Relaxed point defects in TmSbO4 (P-1)

Each is one defect in a periodic cell, named by the atoms that it adds and removes. Nearby atoms may have rearranged, and its site needn't be the most stable one. Unless it was free, the lattice is the bulk crystal's, which may come from another functional.

O in place of one Sb atom (O65Sb15Tm16, charge -1, atomic moments summing to 1.8 μB), loosely relaxed in r2SCAN:
96
Lattice="-10.5593 -0.0061 -0.0395 -5.063 -6.3043 7.4191 -4.9715 8.5233 7.4166" pbc="T T T"
O -7.289 -0.274 1.281
O -2.031 -0.291 1.269
O -10.439 1.18 2.365
O -5.158 1.192 2.43
Tm -9.063 -0.475 2.726
Tm -3.768 -0.47 2.744
O -5.395 -2.033 2.836
O -10.668 -2.004 2.86
O -2.461 1.68 2.907
O -7.725 1.767 2.927
O -10.533 3.207 4.308
O -13.091 -0.685 4.506
O -7.783 -0.698 4.472
O -5.123 3.164 4.572
Tm -11.767 1.539 4.722
Tm -6.587 1.471 4.805
Tm -11.523 5.14 4.806
Tm -6.18 5.323 4.837
Tm -11.496 -2.159 4.864
Tm -6.23 -2.177 4.861
O -10.324 -0.13 4.914
O -13.064 3.593 4.889
O -5.087 -0.149 4.958
O -12.795 -3.851 5.111
O -7.568 -3.833 5.056
O -7.784 3.735 5.056
O -9.491 5.041 5.898
O -13.632 1.374 6.049
O -8.771 3.779 6.016
Sb -14.358 -4.237 6.171
Sb -9.085 -4.179 6.211
O -9.677 -2.296 6.161
O -4.405 -2.343 6.169
Sb -14.177 -0.51 6.171
Sb -8.847 -0.426 6.193
O -8.114 1.302 6.215
Sb -14.446 3.197 6.166
O -4.43 5.116 6.179
Sb -14.12 6.913 6.154
Sb -8.777 6.981 6.167
O -11.106 2.273 6.758
O -10.77 -4.992 6.942
O -5.521 -4.98 6.912
O -7.138 -1.325 6.896
O -12.434 -1.248 6.891
O -5.538 2.411 6.942
O -12.391 6.139 6.857
O -7.09 6.174 6.876
O -13.442 -3.972 7.923
O -8.165 -3.958 7.947
O -15.093 -0.24 7.885
O -9.844 -0.2 7.901
O -13.501 3.46 7.889
O -9.739 7.105 7.865
O -15.041 7.194 7.876
O -8.063 3.56 8.084
O -10.892 4.515 8.542
Sb -6.442 -4.729 8.643
Sb -11.512 -0.994 8.634
Sb -6.26 -1.008 8.629
Sb -11.741 2.694 8.556
O -16.114 4.529 8.647
Sb -11.481 6.411 8.596
Sb -6.179 6.408 8.643
Sb -11.709 -4.707 8.659
O -16.188 -2.897 8.658
O -10.889 -2.877 8.722
O -12.375 0.818 8.687
Sb -6.449 2.702 8.667
O -7.028 0.821 8.754
O -7.803 -1.391 9.722
O -13.012 6.022 9.695
O -13.042 -1.385 9.765
O -10.27 2.33 9.808
O -7.707 6.04 9.767
O -15.535 2.331 9.882
Tm -9.068 4.363 9.882
Tm -14.388 -3.064 9.98
Tm -14.341 4.372 9.956
Tm -9.064 -3.075 10.098
Tm -14.117 0.647 10.115
Tm -8.802 0.685 10.11
O -15.731 -0.839 10.255
O -10.42 -0.827 10.299
O -12.785 2.871 10.261
O -7.537 2.808 10.397
O -18.129 0.418 11.893
O -12.793 0.547 11.887
O -9.856 4.189 11.939
Tm -11.496 2.691 12.036
O -15.165 4.193 11.963
Tm -16.769 2.645 12.088
O -15.373 0.921 12.408
O -10.1 1.016 12.384
O -18.519 2.457 13.525
O -13.232 2.517 13.532

O in place of one Sb atom (O65Sb15Tm16, charge -3), loosely relaxed in r2SCAN:
96
Lattice="-10.5593 -0.0061 -0.0395 -5.063 -6.3043 7.4191 -4.9715 8.5233 7.4166" pbc="T T T"
O -7.439 -0.255 1.297
O -2.054 -0.265 1.325
O -10.52 1.211 2.435
O -5.276 1.243 2.498
Tm -9.113 -0.465 2.716
Tm -3.89 -0.527 2.654
O -10.705 -1.985 2.818
O -7.798 1.756 2.903
O -2.495 1.805 2.908
O -5.375 -2.168 3.046
O -13.126 -0.678 4.47
O -7.827 -0.679 4.52
O -10.145 3.031 4.486
O -4.822 3.017 4.531
Tm -11.769 1.562 4.65
Tm -6.49 1.578 4.673
Tm -11.555 -2.166 4.801
Tm -6.29 -2.224 4.932
O -10.37 -0.126 4.938
Tm -6.33 5.39 4.947
O -5.128 -0.138 4.999
Tm -11.353 5.25 4.95
O -12.885 -3.825 5.053
O -12.727 3.582 5.102
O -7.507 3.573 5.075
O -7.573 -3.938 5.163
O -9.715 -2.316 6.122
O -13.534 1.352 6.073
O -8.252 1.38 6.113
Sb -14.318 3.196 6.14
O -4.3 5.092 6.084
Sb -14.411 -4.259 6.168
Sb -9.19 -4.217 6.167
O -4.444 -2.353 6.18
Sb -14.184 -0.51 6.151
Sb -8.9 -0.469 6.189
Sb -9.068 3.249 6.192
O -9.737 5.006 6.241
Sb -14.054 6.908 6.189
O -6.827 6.235 6.812
O -10.905 -4.944 6.874
O -12.445 -1.256 6.868
O -7.195 -1.256 6.939
O -10.749 2.337 6.903
O -5.473 2.426 6.922
O -12.34 6.18 6.913
O -5.545 -5.024 6.972
O -13.51 -3.965 7.913
O -8.267 -4.046 7.921
O -15.119 -0.237 7.866
O -9.821 -0.246 7.903
O -8.128 3.423 7.95
O -13.424 3.451 7.88
O -14.949 7.177 7.919
O -9.899 7.438 8.252
Sb -11.788 -4.748 8.632
O -16.253 -2.889 8.638
O -10.969 -2.901 8.634
Sb -11.536 -0.989 8.632
O -12.347 0.838 8.613
Sb -11.678 2.694 8.591
Sb -6.408 2.706 8.642
Sb -6.207 6.423 8.557
Sb -6.499 -4.728 8.659
Sb -6.253 -0.973 8.676
O -7.064 0.842 8.738
O -16.139 4.508 8.655
O -10.891 4.518 8.694
Sb -11.431 6.45 8.681
O -13.101 -1.4 9.668
O -7.707 6.002 9.725
O -7.801 -1.375 9.756
O -15.506 2.32 9.838
O -10.224 2.282 9.842
O -12.979 6.044 9.781
Tm -14.415 -3.051 9.931
Tm -9.162 -3.027 9.948
Tm -14.339 4.386 9.903
Tm -9.079 4.38 9.98
Tm -8.813 0.635 10.235
Tm -14.021 0.659 10.155
O -12.76 2.935 10.237
O -10.404 -0.952 10.281
O -15.699 -0.893 10.289
O -7.496 2.859 10.338
O -12.49 0.616 11.531
O -17.963 0.509 11.931
O -15.238 4.272 11.889
Tm -11.561 2.483 12.035
O -9.905 4.097 11.986
Tm -16.811 2.68 12.056
O -15.192 1.105 12.16
O -9.929 1.004 12.316
O -13.53 2.416 13.199
O -14.379 1.268 13.362
O -18.503 2.482 13.54

O in place of one Sb atom (O65Sb15Tm16, charge -5), loosely relaxed in r2SCAN:
96
Lattice="-10.5593 -0.0061 -0.0395 -5.063 -6.3043 7.4191 -4.9715 8.5233 7.4166" pbc="T T T"
O -7.285 -0.328 1.17
O -1.977 -0.237 1.335
O -10.357 1.147 2.363
O -5.142 1.204 2.363
Tm -8.999 -0.497 2.691
Tm -3.756 -0.436 2.747
Tm -9.059 3.175 2.819
O -10.658 -1.983 2.879
O -5.388 -2.004 2.868
O -7.722 1.45 2.862
O -2.48 1.71 2.949
O -11.082 3.315 3.598
O -7.459 3.554 4.366
O -7.861 -0.817 4.509
O -13.091 -0.682 4.513
O -4.823 3.063 4.577
O -10.099 3.177 4.722
Tm -6.605 1.661 4.782
Tm -6.217 -2.154 4.877
Tm -11.475 -2.118 4.889
O -5.083 -0.127 4.929
Tm -11.693 1.667 4.902
Tm -11.337 5.176 4.909
Tm -6.32 5.159 4.911
O -10.35 -0.123 4.999
O -12.787 -3.811 5.134
O -7.519 -3.84 5.08
O -12.836 3.663 5.246
O -13.609 1.372 6.11
Sb -14.359 -4.236 6.185
Sb -9.046 -4.197 6.206
O -9.675 -2.323 6.209
O -4.385 -2.333 6.155
Sb -14.19 -0.486 6.164
Sb -8.845 -0.428 6.235
O -8.102 1.29 6.198
Sb -14.379 3.211 6.236
O -4.444 5.106 6.197
O -9.611 5.254 6.17
Sb -14.101 6.885 6.15
Sb -8.832 6.95 6.188
O -10.762 -4.978 6.9
O -7.14 -1.314 6.934
O -12.43 -1.208 6.883
O -11.042 2.192 6.911
O -5.55 2.502 6.928
O -12.368 6.132 6.874
O -7.038 6.28 6.893
O -5.501 -4.974 6.962
O -15.162 -0.157 7.823
O -13.414 -3.987 7.919
O -15 7.194 7.886
O -8.144 -3.962 7.956
O -9.836 -0.282 7.97
O -13.523 3.437 7.997
O -9.732 7.302 7.952
O -8.037 3.635 8.06
Sb -11.711 -4.775 8.604
O -16.115 -2.844 8.573
Sb -11.707 2.658 8.574
Sb -11.413 6.399 8.585
Sb -6.172 6.446 8.649
Sb -6.376 -4.658 8.735
O -10.995 -2.896 8.74
Sb -11.578 -0.977 8.665
Sb -6.24 -0.983 8.677
Sb -6.509 2.732 8.651
O -10.897 4.506 8.667
O -16.111 4.579 8.671
O -12.382 0.822 8.824
O -7.089 0.837 8.751
O -13.245 -1.318 9.567
O -7.822 -1.412 9.723
O -12.976 6.02 9.673
O -15.569 2.404 9.849
O -7.71 6.07 9.772
O -10.263 2.31 9.882
Tm -9.023 4.328 9.851
Tm -14.332 4.393 9.942
Tm -9.116 -3.075 9.998
Tm -8.822 0.647 10.187
Tm -14.132 0.735 10.176
O -10.492 -0.882 10.347
O -15.807 -0.585 10.278
O -12.778 2.884 10.311
O -7.563 2.769 10.449
O -18.085 0.378 11.926
O -12.775 0.515 11.906
O -15.139 4.241 11.957
O -9.84 4.181 11.957
Tm -11.474 2.64 12.054
Tm -16.768 2.687 12.069
O -15.307 1.15 12.316
O -10.038 1.024 12.359
O -18.511 2.458 13.517
O -13.212 2.503 13.545

O in place of one Sb atom (O65Sb15Tm16, charge +2, atomic moments summing to 0.9 μB), loosely relaxed in r2SCAN:
96
Lattice="-10.5593 -0.0061 -0.0395 -5.063 -6.3043 7.4191 -4.9715 8.5233 7.4166" pbc="T T T"
O -7.303 -0.301 1.234
O -2.046 -0.235 1.23
O -5.222 1.213 2.464
O -10.517 1.26 2.468
O -5.358 -1.884 2.656
Tm -9.109 -0.415 2.733
O -10.711 -1.932 2.827
Tm -3.69 -0.355 2.804
O -7.773 1.719 2.89
O -2.5 1.746 2.899
O -13.045 -0.573 4.529
O -7.798 -0.637 4.519
O -4.924 3.119 4.568
O -10.191 3.227 4.596
Tm -6.486 1.539 4.671
Tm -11.787 1.565 4.664
Tm -11.529 -2.115 4.813
Tm -6.234 -2.139 4.807
Tm -11.544 5.218 4.833
O -5.051 -0.133 4.942
O -10.331 -0.078 4.96
O -12.83 3.574 5.045
Tm -6.225 5.247 5.014
O -7.547 -3.878 5.141
O -12.816 -3.806 5.104
O -7.601 3.602 5.079
O -9.724 -2.311 6.145
O -8.218 1.349 6.145
O -13.548 1.389 6.112
Sb -14.377 -4.168 6.178
Sb -9.148 -4.176 6.181
O -4.435 -2.286 6.177
Sb -14.163 -0.477 6.197
Sb -8.884 -0.499 6.207
Sb -9.052 3.113 6.228
Sb -14.36 3.205 6.182
O -4.311 5.12 6.154
Sb -14.127 6.972 6.172
O -9.861 5.099 6.421
O -10.747 -5.1 6.94
O -5.509 -4.958 6.906
O -12.452 -1.269 6.9
O -7.159 -1.265 6.901
O -10.783 2.43 6.935
O -5.52 2.455 6.937
O -6.89 6.073 6.871
O -12.374 6.157 6.869
O -9.634 5.869 7.531
O -13.462 -3.959 7.929
O -8.216 -4.019 7.907
O -15.123 -0.183 7.903
O -9.818 -0.226 7.923
O -13.454 3.441 7.925
O -8.185 3.456 7.946
O -14.964 7.224 7.917
Sb -11.74 -4.728 8.63
Sb -6.453 -4.701 8.626
Sb -11.525 -1.016 8.643
O -12.363 0.801 8.625
Sb -11.744 2.639 8.643
Sb -6.195 6.441 8.586
O -16.216 -2.866 8.666
O -10.921 -2.901 8.656
Sb -6.285 -0.979 8.654
O -7.096 0.851 8.724
Sb -6.442 2.713 8.662
O -16.172 4.51 8.737
Sb -11.643 6.351 8.662
O -11.058 4.478 8.859
O -13.077 -1.358 9.751
O -7.803 -1.368 9.784
O -7.722 6.128 9.77
Tm -14.163 0.661 9.933
O -15.575 2.305 9.892
O -10.271 2.312 9.892
Tm -9.038 4.454 9.867
O -13.062 6.047 9.876
Tm -14.377 -3.033 9.981
Tm -9.125 -3.04 9.997
Tm -14.37 4.333 9.959
Tm -8.842 0.651 10.185
O -10.478 -0.863 10.332
O -15.742 -0.848 10.285
O -12.84 2.758 10.308
O -7.544 2.905 10.328
O -18.021 0.537 11.931
O -12.993 0.498 11.922
O -15.208 4.246 11.945
O -9.868 4.326 11.903
Tm -11.366 2.73 11.979
Tm -16.843 2.749 12.054
O -10.061 1.007 12.337
O -15.123 1.083 12.257
O -13.872 1.022 12.923
O -13.276 2.437 13.171
O -18.553 2.523 13.492

O in place of one Sb atom (O65Sb15Tm16, charge -2, atomic moments summing to 0.9 μB), loosely relaxed in r2SCAN:
96
Lattice="-10.5593 -0.0061 -0.0395 -5.063 -6.3043 7.4191 -4.9715 8.5233 7.4166" pbc="T T T"
O -7.282 -0.271 1.283
O -2.031 -0.292 1.263
O -10.395 1.159 2.288
O -5.143 1.193 2.429
Tm -9.064 -0.477 2.726
O -5.396 -1.999 2.849
Tm -3.753 -0.464 2.752
O -10.675 -2 2.864
O -2.429 1.675 2.92
O -7.717 1.767 2.927
O -10.536 3.238 4.189
O -13.106 -0.718 4.511
O -7.788 -0.694 4.479
O -5.138 3.16 4.578
Tm -6.593 1.472 4.81
Tm -11.69 1.64 4.811
Tm -11.492 5.074 4.792
Tm -6.18 5.324 4.834
Tm -11.499 -2.158 4.868
Tm -6.228 -2.173 4.866
O -10.328 -0.128 4.914
O -13.101 3.604 4.868
O -5.095 -0.145 4.968
O -12.79 -3.861 5.101
O -7.564 -3.836 5.051
O -7.754 3.736 5.116
O -9.493 5.031 5.92
O -13.642 1.375 6.035
O -8.796 3.75 6.004
Sb -14.356 -4.244 6.164
Sb -9.08 -4.186 6.209
O -9.676 -2.303 6.157
O -4.399 -2.347 6.161
Sb -14.172 -0.507 6.168
Sb -8.862 -0.426 6.201
O -8.126 1.302 6.212
Sb -14.45 3.192 6.176
O -4.442 5.112 6.182
Sb -14.11 6.897 6.151
Sb -8.777 6.976 6.171
O -11.118 2.422 6.761
O -10.763 -4.993 6.945
O -5.523 -4.981 6.901
O -12.436 -1.253 6.901
O -7.144 -1.315 6.89
O -5.548 2.407 6.948
O -12.387 6.129 6.869
O -7.087 6.177 6.876
O -13.419 -3.972 7.899
O -8.166 -3.969 7.948
O -15.093 -0.244 7.875
O -9.853 -0.206 7.906
O -13.54 3.453 7.905
O -9.74 7.105 7.867
O -15.037 7.182 7.872
O -8.056 3.582 8.087
Sb -11.73 2.668 8.507
Sb -6.435 -4.729 8.645
O -16.199 -2.888 8.614
Sb -6.265 -0.998 8.625
O -10.914 4.527 8.624
Sb -11.481 6.408 8.61
Sb -6.178 6.408 8.643
Sb -11.7 -4.703 8.664
O -10.881 -2.874 8.732
Sb -11.523 -0.993 8.652
O -12.389 0.796 8.725
O -7.047 0.828 8.738
Sb -6.462 2.706 8.67
O -16.115 4.532 8.655
O -7.815 -1.394 9.702
O -13.022 6.034 9.705
O -13.036 -1.398 9.805
O -10.278 2.318 9.818
O -7.711 6.041 9.762
Tm -14.413 -3.072 9.947
O -15.549 2.335 9.89
Tm -14.33 4.362 9.946
Tm -9.07 4.352 9.875
Tm -9.044 -3.086 10.121
Tm -14.113 0.654 10.118
Tm -8.803 0.686 10.116
O -15.756 -0.776 10.233
O -12.784 2.858 10.242
O -10.411 -0.831 10.306
O -7.544 2.791 10.411
O -18.124 0.393 11.895
O -12.792 0.543 11.893
O -9.854 4.188 11.934
Tm -11.491 2.686 12.008
O -15.159 4.184 11.96
Tm -16.765 2.631 12.083
O -15.368 0.911 12.411
O -10.095 1.013 12.384
O -18.518 2.446 13.518
O -13.229 2.512 13.521

O in place of one Sb atom (O65Sb15Tm16, charge -4, atomic moments summing to 0.9 μB), loosely relaxed in r2SCAN:
96
Lattice="-10.5593 -0.0061 -0.0395 -5.063 -6.3043 7.4191 -4.9715 8.5233 7.4166" pbc="T T T"
O -7.292 -0.318 1.17
O -2.002 -0.23 1.348
O -5.101 1.193 2.335
O -10.392 1.173 2.411
Tm -9.008 -0.478 2.715
Tm -3.768 -0.462 2.765
O -7.685 1.475 2.847
O -10.673 -1.964 2.872
O -5.402 -2.002 2.861
O -2.424 1.775 2.977
O -10.562 3.334 4.197
O -7.538 3.554 4.418
O -7.828 -0.768 4.52
O -13.072 -0.651 4.523
O -4.934 3.086 4.559
Tm -6.618 1.591 4.802
O -9.473 2.588 4.803
Tm -6.216 -2.169 4.876
Tm -11.466 -2.129 4.889
O -5.078 -0.138 4.931
Tm -11.715 1.587 4.893
Tm -6.334 5.213 4.919
O -10.332 -0.151 5.012
Tm -11.416 5.272 4.95
O -12.8 -3.795 5.131
O -7.532 -3.842 5.064
O -12.906 3.663 5.06
O -9.586 5.21 6.02
O -13.631 1.386 6.079
Sb -14.139 6.921 6.148
Sb -14.366 -4.225 6.177
Sb -9.047 -4.206 6.202
O -9.665 -2.329 6.222
O -4.404 -2.325 6.193
Sb -14.19 -0.483 6.179
Sb -14.393 3.23 6.179
O -4.455 5.127 6.162
Sb -8.854 6.934 6.157
Sb -8.83 -0.454 6.257
O -8.023 1.237 6.296
O -11.107 2.283 6.824
O -10.766 -4.974 6.887
O -7.123 -1.362 6.948
O -12.432 -1.209 6.883
O -5.543 2.5 6.915
O -12.413 6.145 6.876
O -7.06 6.286 6.885
O -5.51 -4.928 6.974
O -13.415 -3.988 7.918
O -15.159 -0.164 7.85
O -13.527 3.478 7.931
O -15.03 7.218 7.882
O -9.756 7.24 7.914
O -8.138 -3.959 7.957
O -9.853 -0.246 7.961
O -8.045 3.64 8.033
Sb -11.735 2.674 8.532
Sb -11.685 -4.774 8.597
Sb -6.514 2.74 8.628
O -10.916 4.52 8.624
Sb -11.447 6.405 8.59
Sb -6.191 6.452 8.647
Sb -6.396 -4.665 8.733
Sb -11.574 -0.966 8.664
Sb -6.255 -0.981 8.692
O -16.122 4.59 8.653
O -10.989 -2.888 8.758
O -16.122 -2.849 8.756
O -12.404 0.833 8.772
O -7.071 0.84 8.78
O -13.226 -1.319 9.582
O -7.856 -1.384 9.709
O -12.997 6.036 9.691
O -10.287 2.322 9.838
O -15.578 2.404 9.834
Tm -9.042 4.331 9.821
O -7.724 6.07 9.772
Tm -14.351 4.396 9.926
Tm -9.101 -3.066 10.025
Tm -14.147 -3.166 10.083
Tm -14.161 0.712 10.151
Tm -8.839 0.673 10.167
O -15.826 -0.666 10.31
O -12.799 2.893 10.265
O -10.514 -0.856 10.355
O -7.579 2.79 10.426
O -18.123 0.436 11.92
O -12.794 0.539 11.877
O -15.149 4.257 11.949
Tm -16.789 2.709 12.049
Tm -11.508 2.655 12.014
O -9.853 4.195 11.95
O -15.348 1.155 12.316
O -10.084 1.041 12.361
O -18.529 2.478 13.517
O -13.227 2.494 13.535

Tm in place of one O atom (O63Sb16Tm17, charge +1), loosely relaxed in r2SCAN:
96
Lattice="-10.5593 -0.0061 -0.0395 -5.063 -6.3043 7.4191 -4.9715 8.5233 7.4166" pbc="T T T"
O -7.323 -0.297 1.189
O -2.032 -0.28 1.224
O -5.239 1.208 2.241
O -10.522 1.16 2.418
Tm -3.733 -0.454 2.627
O -7.874 1.66 2.614
Tm -9.021 -0.391 2.784
O -10.614 -1.948 2.858
O -5.325 -1.947 2.875
O -2.535 1.739 2.856
Tm -6.347 1.664 4.014
O -13.155 -0.628 4.465
O -7.572 -0.218 4.522
O -10.282 3.126 4.503
O -4.804 3.084 4.515
Tm -11.849 1.606 4.655
O -7.513 3.442 4.703
Tm -11.584 -2.177 4.767
Tm -6.335 -2.115 4.782
O -10.46 -0.108 4.878
Tm -6.222 5.177 4.949
O -12.864 -3.854 5.009
O -7.603 -3.801 5.012
Tm -11.414 5.188 4.995
O -5.128 0.059 5.07
O -12.836 3.603 5.074
O -4.439 -2.286 6.027
Sb -14.43 -4.21 6.074
Sb -9.093 -4.199 6.149
O -13.558 1.375 6.142
Sb -8.98 3.038 6.137
O -9.483 5.005 6.122
O -9.782 -2.313 6.169
Sb -14.151 -0.5 6.168
Sb -14.339 3.207 6.199
O -4.393 5.088 6.201
Sb -14.1 6.911 6.165
Sb -8.783 6.894 6.219
Sb -9.23 -0.39 6.355
Tm -6.631 0.645 6.549
O -10.807 -5.036 6.796
O -5.568 -4.948 6.888
O -12.475 -1.245 6.9
O -10.937 2.432 6.889
O -12.397 6.114 6.937
O -7.043 6.17 6.923
O -6.914 -1.41 6.99
O -5.544 2.534 7.008
O -13.518 -3.886 7.774
O -15.294 -0.121 7.777
O -8.19 -3.933 7.894
O -14.999 7.198 7.887
O -9.724 7.152 7.921
O -13.491 3.474 7.962
O -8.036 3.614 8.014
O -10.1 -0.162 8.093
Sb -11.832 -4.731 8.39
Sb -6.459 -4.735 8.623
Sb -11.752 2.664 8.618
O -11.074 -2.899 8.718
Sb -11.708 -0.994 8.736
O -7.079 0.87 8.663
O -10.936 4.535 8.716
O -16.076 4.57 8.731
Sb -11.46 6.431 8.652
Sb -6.129 6.444 8.655
O -16.176 -2.942 8.771
Sb -6.224 -1.106 8.802
O -12.503 0.842 8.758
Sb -6.438 2.826 8.802
O -13.299 -1.328 9.705
O -7.878 -1.333 9.72
O -7.647 6.059 9.803
Tm -9.128 -3.01 9.869
O -10.271 2.313 9.853
Tm -9.07 4.402 9.928
O -12.895 6.138 9.947
Tm -14.392 -3.099 10.042
O -15.566 2.353 9.973
Tm -14.254 4.441 9.999
Tm -8.908 0.65 10.245
Tm -14.138 0.723 10.266
O -12.805 2.847 10.337
O -10.536 -0.959 10.378
O -15.766 -0.822 10.364
O -7.577 2.805 10.422
O -18.064 0.412 11.939
O -15.194 4.242 11.924
O -9.943 4.192 11.904
O -12.773 0.457 11.955
Tm -16.766 2.635 12.109
Tm -11.504 2.634 12.084
O -15.336 0.953 12.427
O -10.052 0.979 12.35
O -18.549 2.484 13.518
O -13.262 2.489 13.523

Tm in place of one O atom (O63Sb16Tm17, charge +3), loosely relaxed in r2SCAN:
96
Lattice="-10.5593 -0.0061 -0.0395 -5.063 -6.3043 7.4191 -4.9715 8.5233 7.4166" pbc="T T T"
O -7.347 -0.265 1.2
O -2.069 -0.28 1.166
O -5.227 1.196 2.182
O -10.577 1.204 2.387
Tm -3.743 -0.477 2.594
O -7.88 1.746 2.625
Tm -9.086 -0.379 2.741
O -10.681 -1.905 2.845
O -2.566 1.727 2.816
O -5.381 -1.919 2.878
Tm -6.322 1.508 3.951
O -13.162 -0.639 4.449
O -7.669 -0.244 4.549
O -10.099 2.982 4.529
O -4.852 3.041 4.548
Tm -11.857 1.545 4.553
Tm -11.55 -2.163 4.802
Tm -6.369 -2.089 4.804
O -10.455 -0.101 4.849
Tm -11.472 5.278 4.917
O -12.892 -3.812 5.007
O -7.602 -3.8 4.991
Tm -6.199 5.168 4.963
O -5.148 0.046 5.095
O -12.75 3.567 5.068
O -7.407 2.883 5.358
Sb -14.451 -4.187 6.068
Sb -9.1 -4.138 6.134
O -4.496 -2.275 6.058
O -9.673 -2.204 6.1
O -13.522 1.357 6.121
O -9.512 5.029 6.063
Sb -14.142 -0.519 6.158
Sb -9.127 3.133 6.24
Sb -14.274 3.2 6.185
O -4.357 5.072 6.175
Sb -14.109 6.934 6.171
Sb -8.79 6.942 6.215
Sb -9.148 -0.274 6.279
Tm -6.554 0.87 6.57
O -10.828 -4.982 6.765
O -5.583 -4.978 6.856
O -12.477 -1.255 6.916
O -12.398 6.148 6.911
O -7.085 6.108 6.921
O -7.111 -1.205 6.97
O -10.79 2.354 6.953
O -5.356 2.525 7.19
O -13.555 -3.869 7.781
O -15.287 -0.148 7.774
O -8.208 -3.881 7.871
O -13.4 3.486 7.937
O -15.021 7.197 7.884
O -9.752 7.159 7.904
O -8.14 3.355 7.959
O -9.976 -0.258 8.078
Sb -11.849 -4.704 8.371
Sb -6.51 -4.733 8.564
O -16.246 -2.92 8.624
Sb -11.485 6.444 8.642
Sb -6.161 6.455 8.645
O -11.031 -2.901 8.659
Sb -11.648 -1.008 8.724
O -7.029 0.892 8.695
Sb -11.736 2.672 8.671
O -10.912 4.537 8.675
O -16.11 4.582 8.747
Sb -6.272 -1.076 8.758
O -12.442 0.826 8.754
Sb -6.399 2.834 8.873
O -7.713 6.047 9.722
O -13.155 -1.4 9.841
O -7.835 -1.335 9.806
Tm -14.478 -3.076 9.897
Tm -9.134 -2.996 9.866
O -10.266 2.319 9.892
O -12.942 6.145 9.898
O -15.539 2.358 10.043
Tm -14.253 4.439 10.008
Tm -9.093 4.411 9.965
Tm -8.916 0.637 10.239
O -15.716 -0.919 10.308
Tm -14.111 0.692 10.265
O -12.812 2.835 10.349
O -10.497 -0.982 10.393
O -7.569 2.875 10.419
O -18.079 0.47 11.925
O -9.966 4.214 11.902
O -15.215 4.319 11.925
O -12.774 0.435 11.972
Tm -11.505 2.644 12.109
Tm -16.764 2.68 12.132
O -10.093 0.922 12.371
O -15.338 0.96 12.405
O -18.574 2.506 13.508
O -13.284 2.524 13.515

Tm in place of one O atom (O63Sb16Tm17, charge +5), relaxed in r2SCAN:
96
Lattice="-10.5593 -0.0061 -0.0395 -5.063 -6.3043 7.4191 -4.9715 8.5233 7.4166" pbc="T T T"
O -7.319 -0.254 1.248
O -2.047 -0.27 1.194
O -5.24 1.226 2.245
O -10.576 1.239 2.409
Tm -3.738 -0.45 2.589
Tm -9.097 -0.382 2.681
O -7.878 1.756 2.684
O -5.328 -1.959 2.848
O -10.621 -1.93 2.837
O -2.565 1.746 2.836
Tm -6.336 1.539 4.013
O -13.147 -0.606 4.441
Tm -11.837 1.569 4.581
O -10.14 3.101 4.552
O -5.03 3.17 4.551
Tm -11.652 -2.21 4.693
Tm -6.293 -2.218 4.734
O -7.791 -0.468 4.693
O -10.39 -0.087 4.903
Tm -11.478 5.288 4.902
Tm -6.093 5.394 4.861
O -12.921 -3.846 4.991
O -7.653 -3.791 5.018
O -5.167 -0.012 5.038
O -12.811 3.576 5.032
O -7.873 2.034 5.662
O -9.46 5.081 5.993
Sb -9.137 -4.256 6.14
Sb -14.448 -4.189 6.102
O -9.89 -2.416 6.136
O -4.479 -2.273 6.071
Sb -14.128 -0.523 6.14
O -13.607 1.381 6.082
Sb -9.106 -0.693 6.18
Sb -14.314 3.25 6.183
O -4.336 5.135 6.169
Sb -14.07 6.969 6.194
Sb -8.765 6.961 6.211
Sb -9.228 3.206 6.313
Tm -6.432 0.758 6.624
O -10.844 -5.058 6.799
O -5.584 -4.955 6.871
O -12.453 -1.238 6.886
O -10.806 2.312 6.95
O -7.056 6.133 6.9
O -12.369 6.169 6.901
O -7.301 -1.202 7.045
O -5.437 2.58 7.105
O -13.536 -3.847 7.811
O -15.304 -0.202 7.768
O -8.234 -3.89 7.873
O -9.84 -0.199 7.892
O -13.413 3.495 7.923
O -14.997 7.235 7.901
O -9.712 7.152 7.911
O -8.154 3.474 7.955
Sb -11.837 -4.683 8.405
Sb -6.519 -4.714 8.578
O -16.262 -2.886 8.615
O -10.867 4.54 8.585
Sb -11.458 6.45 8.624
Sb -6.141 6.468 8.632
O -11.002 -2.868 8.669
Sb -11.602 -0.964 8.663
O -12.412 0.843 8.71
O -7.031 0.904 8.695
Sb -11.739 2.702 8.669
O -16.09 4.599 8.708
Sb -6.293 -1.064 8.843
Sb -6.406 2.872 8.835
O -7.63 6.063 9.804
Tm -14.468 -3.033 9.902
Tm -9.126 -2.986 9.889
O -13.075 -1.383 9.85
O -7.826 -1.306 9.907
O -10.257 2.362 9.877
O -12.883 6.127 9.905
O -15.535 2.348 9.966
Tm -14.26 4.452 10.004
Tm -9.078 4.451 9.964
Tm -8.833 0.751 10.228
O -15.671 -0.896 10.318
O -10.427 -0.833 10.261
Tm -14.083 0.719 10.253
O -12.804 2.858 10.336
O -7.571 2.881 10.388
O -18.046 0.53 11.935
O -15.216 4.21 11.906
O -9.982 4.26 11.915
O -12.737 0.532 11.954
Tm -16.777 2.646 12.12
Tm -11.505 2.677 12.099
O -15.306 0.976 12.394
O -10.04 0.989 12.359
O -18.556 2.528 13.554
O -13.223 2.509 13.568
